Relaxed structures from a DFT study of an O vacancy near the interface of amorphous HfO2 on amorphous In3GaZn2O8

They can include metastable forms and reference structures, such as a clean host or a free molecule. Learned potentials proposed many of the starting structures, and made any amorphous part.

A reaction's end (Ga10H2Hf40In30O159Zn20, charge +2), relaxed in r2SCAN:
261
Lattice="11 0 0 0 11 0 0 0 26.6804" pbc="T T T"
O 4.337 5.739 0.335
In 1.719 9.249 0.268
O 5.071 -0.001 0.513
Ga 0.833 4.076 0.747
O 3.468 8.256 0.73
In 9.628 1.824 0.946
O 10.503 5.387 0.909
Zn 5.045 1.868 1.064
O 0.398 7.779 1.134
O 6.991 5.29 1.424
Zn 6.895 7.377 1.422
O 7.408 9.643 1.48
O 8.845 7.33 1.595
In 9.603 9.38 1.784
O 0.565 2.607 1.913
O 0.685 10.213 1.903
In 1.868 0.954 1.973
O 1.933 5.043 1.99
In 4.859 9.495 1.959
In 3.645 6.501 2.116
Zn 7.198 0.41 2.251
In 8.87 5.25 2.326
O 3.554 2.162 2.404
Zn 5.89 4.109 2.43
Ga 0.719 6.441 2.411
O 9.216 0.399 2.466
O 6.397 2.26 2.494
O 9.13 3.191 2.768
O 5.38 7.598 2.769
O 3.12 10.407 2.919
Zn 3.001 3.792 3.292
O 2.099 7.324 3.311
O 4.583 5.007 3.474
O 5.776 10.698 3.549
O 10.5 5.876 3.674
In 1.532 9.242 3.687
Zn 4.243 0.864 3.792
Zn 7.723 2.421 3.926
O 10.252 9.07 3.884
In 10.96 3.393 3.989
O 0.665 1.279 4.245
O 7.885 5.614 4.239
In 9.939 0.114 4.477
In 5.754 6.561 4.659
In 9.223 7.362 4.65
O 1.832 3.902 4.803
O 7.993 0.663 4.917
O 7.268 8.07 4.933
In 6.629 9.928 5.326
O 3.461 1.343 5.446
O 7.016 3.094 5.632
O 9.749 3.579 5.683
O 3.819 6.883 5.683
Ga 8.07 4.638 5.843
O 1.845 9.314 5.751
In 1.505 1.181 6.195
In 2.581 5.241 6.205
O 4.733 9.69 6.336
O 6.298 5.487 6.366
O 10.628 0.044 6.5
O 9.896 7.912 6.542
Ga 3.337 8.45 6.501
Ga 4.223 0.401 6.824
Zn 5.473 3.596 6.832
In 7.643 1.448 6.859
Zn 0.293 9.176 6.927
O 7.426 10.387 7.247
O 5.564 1.55 7.346
O 3.791 4.192 7.491
O 8.792 5.288 7.456
O 0.987 5.494 7.473
In 10.533 3.952 7.688
O 2.735 0.322 7.897
O 0.794 2.227 7.918
Ga 9.166 7.019 7.924
O 8.949 2.234 8.209
Zn 6.396 6.023 8.174
O 2.834 8.087 8.249
In 10.296 0.566 8.547
O 6.32 4.06 8.81
O 7.561 7.525 8.769
O 0.454 9.747 8.833
Zn 1.479 6.709 8.932
In 7.018 9.601 9.096
Zn 5.359 1.25 9.25
Zn 2.141 1.911 9.29
O 10.424 6.992 9.286
In 4.304 4.451 9.527
In 2.598 9.776 9.488
O 4.991 10.341 9.641
O 10.016 4.194 9.811
O 5.298 6.425 9.831
O 9.014 10.045 9.75
O 3.988 2.416 9.862
In 7.959 3.335 9.857
O 7.046 1.339 10.191
O 2.659 5.668 10.209
Ga 10.51 8.769 10.226
O 10.464 1.177 10.522
O 2.321 0.426 10.732
O 1.346 8.066 10.679
Ga 9.811 5.855 10.77
In 7.029 7.033 10.999
O 1.661 2.983 11.143
In 3.805 7.175 11.111
O 8.007 5.218 11.207
O 6.691 9.085 11.232
In 8.637 0.509 11.321
O 9.176 7.615 11.322
H 6.152 1.326 11.433
In 10.635 3.011 11.615
Ga 5.159 10.073 11.574
O 3.558 9.127 11.656
Zn 0.782 0.354 11.844
In 3.482 1.975 11.874
O 8.57 2.653 11.885
O 4.071 4.1 12.055
In 2.036 4.819 12.076
O 10.793 9.669 12.091
O 5.513 0.982 12.176
O 10.885 5.218 12.18
O 5.47 6.772 12.57
In 1.445 8.357 12.752
H 8.164 10.666 12.836
Zn 8.057 4.187 12.957
O 2.665 6.592 13.148
In 9.279 8.648 13.12
O 10.883 1.461 13.174
Ga 5.002 5.103 13.257
O 2.705 1.033 13.559
O 5.274 10.001 13.64
O 6.366 4.008 13.787
O 1.285 3.917 13.936
O 10.839 7.453 13.863
Zn 5.901 8.133 13.956
O 7.774 7.864 14.162
Hf 6.289 0.61 14.351
O 9.202 4.624 14.431
Hf 0.021 5.545 14.404
Zn 3.394 10.383 14.357
O 2.29 8.78 14.645
Hf 1.26 2.034 14.699
Zn 9.893 0.746 14.795
O 4.354 5.328 15.002
O 5.079 1.971 15.129
O 8.108 0.407 15.183
Hf 3.165 7.02 15.356
O 0.575 10.966 15.393
Zn 8.318 6.736 15.596
O 4.925 8.052 15.629
O 10.485 2.466 15.655
Hf 5.802 3.943 15.795
O 1.528 5.91 15.838
O 5.918 10.853 16.207
O 2.481 2.387 16.268
O 7.481 2.747 16.268
O 10.026 5.963 16.262
O 3.164 10.719 16.295
Hf 9.245 3.865 16.438
O 6.976 5.454 16.372
Hf 1.403 9.736 16.716
Hf 4.317 1.226 16.943
O 7.641 7.948 17.058
Hf 5.818 8.952 17.216
Hf 7.793 0.904 17.278
O 2.528 7.865 17.26
O 4.693 3.425 17.375
O 10.821 8.31 17.364
O 0.13 4.124 17.596
O 9.487 10.703 17.589
Hf 0.66 6.432 17.669
Hf 2.002 3.341 17.942
O 9.21 2.089 18.213
O 8.607 4.649 18.201
O 5.99 1.311 18.336
Hf 9.057 8.825 18.324
Hf 7.089 6.049 18.363
O 5.309 7.42 18.412
O 4.511 9.954 18.512
O 7.243 10.054 18.499
O 1.304 10.692 18.475
O 3.365 1.914 18.712
O 2.19 5.208 18.716
O 0.881 2.147 19.12
Hf 10.477 0.581 19.222
Hf 10.039 3.694 19.441
O 5.978 4.868 19.368
Hf 3.617 8.183 19.407
Hf 5.261 3.042 19.479
O 10.678 5.892 19.491
O 8.357 7.214 19.488
O 1.498 7.743 19.726
O 10.019 9.527 19.965
Hf 5.917 10.738 20.047
Hf 2.5 0.698 20.126
O 6.837 2.475 20.53
Hf 1.525 5.8 20.649
O 4.526 1.055 20.742
O 9.816 1.956 20.683
O 8.702 4.525 20.717
O 3.628 6.603 20.658
O 2.716 9.73 20.74
O 5.079 9.062 20.898
O 0.625 0.203 21.001
O 0.477 4.009 21.029
O 4.272 3.71 21.144
Hf 9.296 6.361 21.154
Hf 0.702 9.092 21.198
O 7.35 10.67 21.381
O 2.288 1.943 21.734
O 0.106 6.999 21.869
Hf 7.507 3.51 22.027
Hf 0.295 2.154 22.095
O 8.032 7.62 22.096
Hf 4.396 5.51 22.23
O 6.407 5.214 22.396
O 2.256 5.651 22.535
Hf 3.907 9.144 22.607
Hf 4.154 2.167 22.667
Hf 8.205 9.535 22.675
O 1.962 8.577 22.819
O 10.221 9.408 22.785
O 4.192 0.043 23.118
O 8.855 5.359 23.077
O 6.197 2.371 23.259
O 8.927 2.607 23.273
O 4.802 7.378 23.273
O 4.034 4.065 23.629
O 0.596 0.68 23.72
O 0.451 3.263 23.815
Hf 7.258 6.593 23.814
Hf 1.354 6.878 23.838
O 7.267 8.652 24.27
O 8.619 10.919 24.256
Hf 9.736 4.207 24.549
O 3.219 1.845 24.565
Hf 7.531 1.7 24.682
Hf 10.511 10.25 24.694
O 6.134 0.19 24.92
O 10.931 5.914 24.902
O 3.744 9.2 24.858
O 5.755 5.799 25.004
O 2.801 6.304 25.055
O 0.585 8.504 25.242
Hf 4.127 0.121 25.265
Hf 1.179 1.896 25.268
O 8.047 3.51 25.48
O 8.406 6.262 25.495
Hf 3.857 4.313 25.604
Hf 4.484 7.381 25.602
Hf 7.275 9.889 26.082
O 10.847 0.563 26.2
O 10.6 3.119 26.194
O 9.285 9.145 26.22
O 2.169 3.504 26.291
Zn 6.761 4.679 26.298
O 5.296 3.148 26.351
Hf 10.03 7.11 26.357
O 2.384 0.309 26.508
O 7.926 0.959 26.644
O 6.037 8.286 26.565

A reaction's end (Ga10H2Hf40In30O159Zn20, charge +2), relaxed in r2SCAN:
261
Lattice="11 0 0 0 11 0 0 0 26.6804" pbc="T T T"
O 4.33 5.755 0.333
In 1.711 9.263 0.26
O 5.063 0.015 0.51
Ga 0.829 4.088 0.741
O 3.459 8.271 0.73
In 9.627 1.835 0.944
O 10.5 5.399 0.905
Zn 5.048 1.881 1.071
O 0.39 7.795 1.128
O 6.993 5.306 1.42
Zn 6.894 7.394 1.422
O 7.409 9.658 1.478
O 8.842 7.342 1.59
In 9.606 9.387 1.787
O 0.569 2.619 1.908
O 0.691 10.223 1.904
In 1.873 0.965 1.977
O 1.931 5.054 1.985
In 4.855 9.511 1.954
In 3.647 6.516 2.118
Zn 7.208 0.431 2.244
In 8.87 5.261 2.33
O 3.559 2.171 2.414
Zn 5.896 4.122 2.425
Ga 0.72 6.457 2.401
O 9.227 0.407 2.459
O 6.407 2.279 2.497
O 9.137 3.202 2.77
O 5.379 7.616 2.765
O 3.124 10.424 2.932
Zn 3.01 3.809 3.286
O 2.099 7.336 3.307
O 4.591 5.022 3.469
O 5.78 10.719 3.532
O 10.502 5.901 3.665
In 1.536 9.253 3.688
Zn 4.246 0.877 3.81
Zn 7.726 2.446 3.939
O 10.261 9.086 3.894
In 10.982 3.41 3.98
O 0.691 1.293 4.246
O 7.887 5.614 4.246
In 9.951 0.137 4.475
In 5.773 6.566 4.651
In 9.235 7.37 4.657
O 1.852 3.925 4.803
O 8.009 0.697 4.906
O 7.281 8.08 4.899
In 6.646 9.942 5.285
O 3.518 1.353 5.488
O 7.045 3.096 5.671
O 9.788 3.657 5.664
O 3.843 6.903 5.671
O 1.868 9.327 5.751
Ga 8.088 4.651 5.862
In 1.552 1.163 6.19
In 2.617 5.258 6.204
O 6.312 5.5 6.37
O 4.775 9.703 6.354
O 10.666 0.043 6.49
Ga 3.369 8.469 6.497
O 9.898 7.901 6.56
Ga 4.274 0.412 6.882
In 7.662 1.431 6.894
Zn 5.498 3.572 6.854
Zn 0.303 9.165 6.914
O 7.533 10.352 7.159
O 5.605 1.536 7.433
O 3.826 4.208 7.494
O 8.79 5.294 7.496
O 1.022 5.519 7.475
In 10.589 3.966 7.661
O 2.76 0.295 7.91
O 0.864 2.231 7.913
Ga 9.146 7.035 7.95
O 9.072 2.288 8.105
Zn 6.388 6.047 8.162
O 2.867 8.075 8.24
In 10.357 0.582 8.527
O 6.346 4.049 8.821
O 7.54 7.574 8.8
O 0.468 9.736 8.82
Zn 1.503 6.707 8.948
In 7.071 9.731 9.039
Zn 2.188 1.874 9.306
O 10.399 6.984 9.319
Zn 5.463 1.287 9.42
In 4.323 4.428 9.533
In 2.595 9.749 9.474
O 5.054 10.308 9.671
O 7.319 1.074 9.764
In 8.031 3.302 9.754
O 10.081 4.177 9.801
O 5.326 6.412 9.837
O 9.05 9.944 9.809
O 4.021 2.401 9.877
O 2.687 5.651 10.216
Ga 10.532 8.754 10.232
O 10.516 1.135 10.509
O 2.375 0.387 10.743
O 1.346 8.029 10.652
Ga 9.834 5.827 10.782
In 7.071 6.951 10.964
In 3.85 7.136 11.137
O 1.7 2.939 11.169
O 8.049 5.15 11.183
In 8.655 0.527 11.281
O 6.616 9.064 11.335
O 9.141 7.581 11.395
In 10.655 2.982 11.582
Ga 5.041 10.2 11.608
O 3.553 9.088 11.652
O 8.535 2.609 11.774
Zn 0.84 0.344 11.884
In 3.55 1.962 11.916
H 7.325 9.404 11.904
O 4.099 4.098 12.05
In 2.058 4.787 12.08
O 10.865 9.632 12.127
O 10.903 5.172 12.185
O 5.438 0.944 12.251
O 5.549 6.743 12.57
In 1.515 8.33 12.727
H 8.207 10.5 12.714
Zn 8.048 4.105 12.931
O 2.73 6.569 13.121
O 10.831 1.458 13.154
In 9.409 8.585 13.205
Ga 5.032 5.083 13.26
O 2.628 0.964 13.539
O 5.25 9.928 13.682
O 6.371 3.96 13.8
O 1.302 3.873 13.94
O 10.94 7.375 13.866
Zn 5.916 8.091 13.996
O 7.811 7.893 14.183
Hf 6.181 0.639 14.279
O 9.191 4.561 14.408
Hf 0.022 5.465 14.409
Zn 3.381 10.354 14.37
O 2.291 8.745 14.649
Hf 1.229 1.987 14.701
Zn 9.841 0.734 14.777
O 4.351 5.31 14.989
O 8.03 0.457 15.078
O 5.002 1.976 15.143
Hf 3.152 6.997 15.37
O 0.516 10.919 15.369
Zn 8.296 6.721 15.608
O 10.462 2.439 15.656
O 4.917 8.005 15.651
Hf 5.767 3.931 15.807
O 1.528 5.858 15.847
O 10.005 5.933 16.237
O 5.892 10.861 16.208
O 2.438 2.355 16.271
O 7.44 2.747 16.282
O 3.124 10.702 16.294
Hf 9.214 3.838 16.44
O 6.943 5.452 16.367
Hf 1.366 9.715 16.712
Hf 4.283 1.203 16.955
O 7.611 7.943 17.056
Hf 7.739 0.891 17.232
Hf 5.791 8.963 17.215
O 2.492 7.849 17.255
O 4.643 3.424 17.38
O 10.784 8.291 17.351
O 0.104 4.116 17.591
O 9.439 10.699 17.552
Hf 0.633 6.412 17.66
Hf 1.98 3.337 17.934
O 9.18 2.087 18.188
O 8.584 4.655 18.192
O 5.967 1.313 18.337
Hf 9.026 8.825 18.317
Hf 7.061 6.052 18.359
O 5.285 7.434 18.423
O 4.478 9.969 18.505
O 7.212 10.049 18.499
O 1.262 10.687 18.459
O 3.335 1.91 18.715
O 2.16 5.204 18.716
O 0.855 2.144 19.113
Hf 10.44 0.585 19.198
Hf 10.009 3.693 19.434
O 5.947 4.869 19.355
Hf 3.594 8.189 19.413
Hf 5.231 3.043 19.479
O 10.654 5.892 19.484
O 8.333 7.216 19.484
O 1.475 7.748 19.727
O 9.99 9.537 19.948
Hf 5.892 10.746 20.045
Hf 2.466 0.703 20.128
O 6.809 2.485 20.532
Hf 1.501 5.803 20.646
O 4.5 1.063 20.741
O 9.784 1.957 20.667
O 8.674 4.53 20.71
O 3.604 6.605 20.656
O 2.687 9.74 20.738
O 5.049 9.07 20.893
O 0.591 0.209 20.989
O 0.446 4.01 21.025
O 4.245 3.717 21.143
Hf 9.273 6.364 21.149
Hf 0.675 9.098 21.192
O 7.322 10.675 21.38
O 2.26 1.945 21.735
O 0.082 7.004 21.863
Hf 7.484 3.517 22.026
Hf 0.261 2.155 22.088
O 8.014 7.628 22.092
Hf 4.374 5.518 22.23
O 6.387 5.224 22.391
O 2.233 5.655 22.533
Hf 3.883 9.154 22.607
Hf 4.133 2.173 22.663
Hf 8.183 9.543 22.674
O 1.938 8.585 22.814
O 10.2 9.415 22.779
O 4.179 0.051 23.117
O 8.836 5.364 23.072
O 6.178 2.38 23.261
O 8.916 2.611 23.262
O 4.779 7.389 23.27
O 4.018 4.074 23.629
O 0.58 0.686 23.713
O 0.436 3.267 23.807
Hf 7.243 6.601 23.811
Hf 1.34 6.886 23.837
O 7.249 8.659 24.268
O 8.605 10.927 24.253
Hf 9.727 4.213 24.54
O 3.204 1.851 24.561
Hf 7.518 1.709 24.679
Hf 10.497 10.257 24.689
O 6.124 0.199 24.919
O 10.916 5.922 24.896
O 3.724 9.212 24.858
O 5.741 5.81 25.001
O 2.789 6.317 25.053
O 0.573 8.511 25.237
Hf 4.117 0.132 25.264
Hf 1.167 1.903 25.261
O 8.034 3.523 25.467
O 8.392 6.277 25.491
Hf 3.851 4.326 25.605
Hf 4.472 7.395 25.602
Hf 7.268 9.9 26.082
O 10.839 0.569 26.195
O 10.59 3.129 26.19
O 9.275 9.154 26.214
O 2.16 3.515 26.282
Zn 6.757 4.696 26.294
O 5.288 3.162 26.355
Hf 10.018 7.12 26.353
O 2.377 0.322 26.509
O 7.919 0.975 26.642
O 6.026 8.302 26.566

A reaction's end (Ga10H2Hf40In30O159Zn20, charge +2), relaxed in r2SCAN:
261
Lattice="11 0 0 0 11 0 0 0 26.6804" pbc="T T T"
O 4.33 5.764 0.336
In 1.71 9.259 0.251
O 5.066 0.018 0.498
Ga 0.824 4.092 0.746
O 3.458 8.272 0.726
O 10.498 5.407 0.919
In 9.623 1.839 0.953
Zn 5.06 1.881 1.061
O 0.388 7.802 1.13
O 6.997 5.305 1.422
Zn 6.888 7.389 1.417
O 7.4 9.669 1.475
O 8.835 7.346 1.583
In 9.583 9.398 1.787
In 1.879 0.974 1.921
O 0.561 2.617 1.911
In 4.859 9.508 1.94
O 0.663 10.246 1.872
O 1.929 5.058 1.988
In 3.646 6.518 2.127
Zn 7.198 0.434 2.257
In 8.867 5.267 2.343
O 3.555 2.181 2.385
Zn 5.892 4.114 2.406
Ga 0.714 6.458 2.402
O 9.206 0.417 2.481
O 6.398 2.272 2.517
O 9.123 3.205 2.785
O 5.383 7.614 2.768
O 3.112 10.432 2.881
Zn 3.006 3.806 3.284
O 2.09 7.353 3.298
O 4.596 5.011 3.461
O 5.765 10.712 3.531
In 1.504 9.276 3.628
O 10.498 5.907 3.675
Zn 4.229 0.878 3.776
O 10.236 9.086 3.886
Zn 7.715 2.442 3.969
In 10.964 3.401 3.99
O 0.635 1.298 4.269
O 7.89 5.606 4.268
In 9.92 0.122 4.503
In 5.791 6.543 4.652
In 9.244 7.367 4.686
O 1.84 3.922 4.793
O 7.289 8.075 4.91
O 7.98 0.678 4.954
In 6.62 9.925 5.289
O 3.47 1.373 5.436
O 3.833 6.872 5.602
O 7.032 3.095 5.702
O 9.771 3.628 5.684
O 1.842 9.389 5.674
Ga 8.09 4.645 5.89
In 1.51 1.16 6.186
In 2.6 5.244 6.203
O 4.718 9.705 6.291
O 6.333 5.517 6.408
Ga 3.325 8.457 6.358
O 10.64 0.004 6.522
O 9.952 7.875 6.584
Ga 4.234 0.42 6.805
In 7.602 1.409 6.934
Zn 5.491 3.611 6.869
Zn 0.359 9.143 6.934
O 7.376 10.338 7.224
O 5.537 1.548 7.419
O 3.822 4.237 7.515
O 8.827 5.28 7.52
O 1.009 5.46 7.488
In 10.562 3.925 7.691
O 2.732 0.326 7.863
O 0.817 2.197 7.94
Ga 9.249 6.995 7.99
O 2.712 8.082 8.048
O 9.003 2.262 8.154
Zn 6.414 6.06 8.217
In 10.31 0.565 8.538
O 7.628 7.522 8.814
O 6.325 4.08 8.859
Zn 1.608 6.656 8.927
O 0.447 9.691 8.876
In 6.982 9.616 9.092
Zn 2.144 1.888 9.342
In 2.601 9.762 9.344
Zn 5.354 1.23 9.364
O 10.564 7.01 9.382
In 4.319 4.45 9.565
O 8.986 10.017 9.7
O 4.849 10.242 9.671
O 7.177 1.1 9.846
In 7.974 3.289 9.819
O 10.022 4.163 9.833
O 3.987 2.399 9.891
O 5.294 6.501 9.869
Ga 10.346 8.799 10.172
O 2.693 5.613 10.254
O 10.436 1.107 10.529
O 2.074 8.163 10.723
O 2.386 0.319 10.757
Ga 9.808 5.809 10.808
In 7.036 7.02 11.048
O 1.651 2.884 11.171
O 8.01 5.175 11.241
O 6.658 9.134 11.244
In 8.542 0.479 11.276
In 3.848 7.201 11.272
O 9.136 7.592 11.293
In 10.611 2.941 11.624
Ga 5.078 10.134 11.551
Zn 0.785 0.282 11.808
O 8.488 2.577 11.835
In 3.532 1.881 11.915
O 10.938 9.468 11.915
O 4.082 4.004 12.086
In 2.056 4.732 12.077
O 10.899 5.159 12.186
O 5.382 0.786 12.42
O 5.499 6.636 12.597
O 3.876 9.167 12.556
In 1.504 8.293 12.767
H 8.628 10.457 12.806
H 6.802 9.705 12.947
Zn 8.03 4.135 12.978
In 9.32 8.584 13.118
O 10.877 1.394 13.155
O 2.651 6.516 13.187
Ga 5.037 4.963 13.286
O 2.658 0.979 13.577
O 10.863 7.387 13.812
O 6.375 9.814 13.819
O 6.366 3.839 13.873
O 1.301 3.869 13.946
O 7.863 7.459 13.963
Zn 5.981 7.885 14.064
Zn 3.255 10.242 14.211
Hf 6.277 0.801 14.364
O 9.238 4.502 14.423
Hf 0.029 5.486 14.399
Hf 1.252 1.992 14.701
Zn 9.899 0.7 14.794
O 2.14 8.665 14.752
O 4.357 5.301 14.996
O 8.095 0.668 15.152
O 4.965 2.018 15.263
Hf 3.144 6.975 15.386
O 0.548 10.891 15.363
Zn 8.319 6.679 15.621
O 4.882 8.078 15.604
O 10.505 2.418 15.679
Hf 5.715 3.946 15.912
O 1.529 5.845 15.86
O 10.027 5.922 16.234
O 3.191 10.609 16.174
O 5.92 10.904 16.192
O 2.426 2.271 16.311
O 7.416 2.826 16.383
O 6.872 5.517 16.394
Hf 9.267 3.822 16.451
Hf 1.393 9.684 16.692
Hf 4.23 1.122 16.97
O 7.643 8.017 16.974
Hf 5.806 8.998 17.175
Hf 7.755 0.948 17.277
O 2.531 7.821 17.299
O 10.808 8.295 17.344
O 4.501 3.54 17.449
O 0.148 4.126 17.605
O 9.46 10.734 17.556
Hf 0.645 6.404 17.672
Hf 2.057 3.35 17.941
O 9.219 2.124 18.188
O 8.617 4.696 18.178
O 5.954 1.35 18.332
Hf 9.044 8.855 18.293
Hf 7.071 6.071 18.364
O 5.319 7.479 18.404
O 1.315 10.705 18.437
O 4.478 10.021 18.465
O 7.219 10.081 18.488
O 3.358 1.892 18.733
O 2.168 5.229 18.739
O 0.903 2.167 19.129
Hf 10.49 0.606 19.181
Hf 10.039 3.721 19.437
O 5.981 4.872 19.359
Hf 3.599 8.204 19.39
Hf 5.225 3.054 19.487
O 10.663 5.908 19.495
O 8.352 7.256 19.462
O 1.479 7.763 19.738
O 10.021 9.558 19.926
Hf 5.907 10.771 20.04
Hf 2.484 0.711 20.144
O 6.819 2.489 20.526
O 9.807 1.972 20.655
O 8.682 4.551 20.702
Hf 1.511 5.822 20.652
O 3.624 6.636 20.653
O 2.702 9.742 20.734
O 4.517 1.081 20.758
O 5.061 9.099 20.87
O 0.608 0.219 20.988
O 0.455 4.03 21.039
O 4.246 3.736 21.144
Hf 9.277 6.386 21.141
Hf 0.681 9.11 21.189
O 7.334 10.695 21.378
O 2.271 1.96 21.748
O 0.083 7.018 21.872
Hf 7.495 3.528 22.014
Hf 0.27 2.171 22.084
O 8.008 7.643 22.082
Hf 4.383 5.536 22.23
O 6.394 5.232 22.389
O 2.248 5.677 22.535
Hf 3.893 9.16 22.591
Hf 4.141 2.189 22.669
Hf 8.185 9.555 22.671
O 1.947 8.598 22.814
O 10.2 9.429 22.774
O 4.176 0.057 23.113
O 8.845 5.384 23.067
O 6.187 2.393 23.255
O 8.923 2.625 23.254
O 4.797 7.402 23.261
O 4.027 4.09 23.632
O 0.581 0.698 23.709
O 0.439 3.282 23.809
Hf 7.246 6.612 23.804
Hf 1.341 6.901 23.838
O 7.256 8.669 24.268
O 8.607 10.938 24.251
Hf 9.726 4.23 24.539
O 3.212 1.865 24.565
Hf 7.524 1.72 24.671
Hf 10.498 10.271 24.685
O 6.126 0.212 24.91
O 10.921 5.932 24.904
O 3.729 9.215 24.852
O 5.745 5.824 25.001
O 2.791 6.328 25.053
O 0.57 8.523 25.233
Hf 4.118 0.136 25.253
Hf 1.163 1.921 25.253
O 8.035 3.533 25.459
O 8.395 6.279 25.488
Hf 3.85 4.335 25.608
Hf 4.474 7.402 25.602
Hf 7.265 9.913 26.078
O 10.834 0.59 26.187
O 10.587 3.144 26.193
O 9.274 9.166 26.215
O 2.161 3.52 26.289
Zn 6.764 4.708 26.29
O 5.293 3.18 26.364
Hf 10.014 7.129 26.358
O 2.373 0.319 26.49
O 7.918 0.986 26.639
O 6.026 8.312 26.567
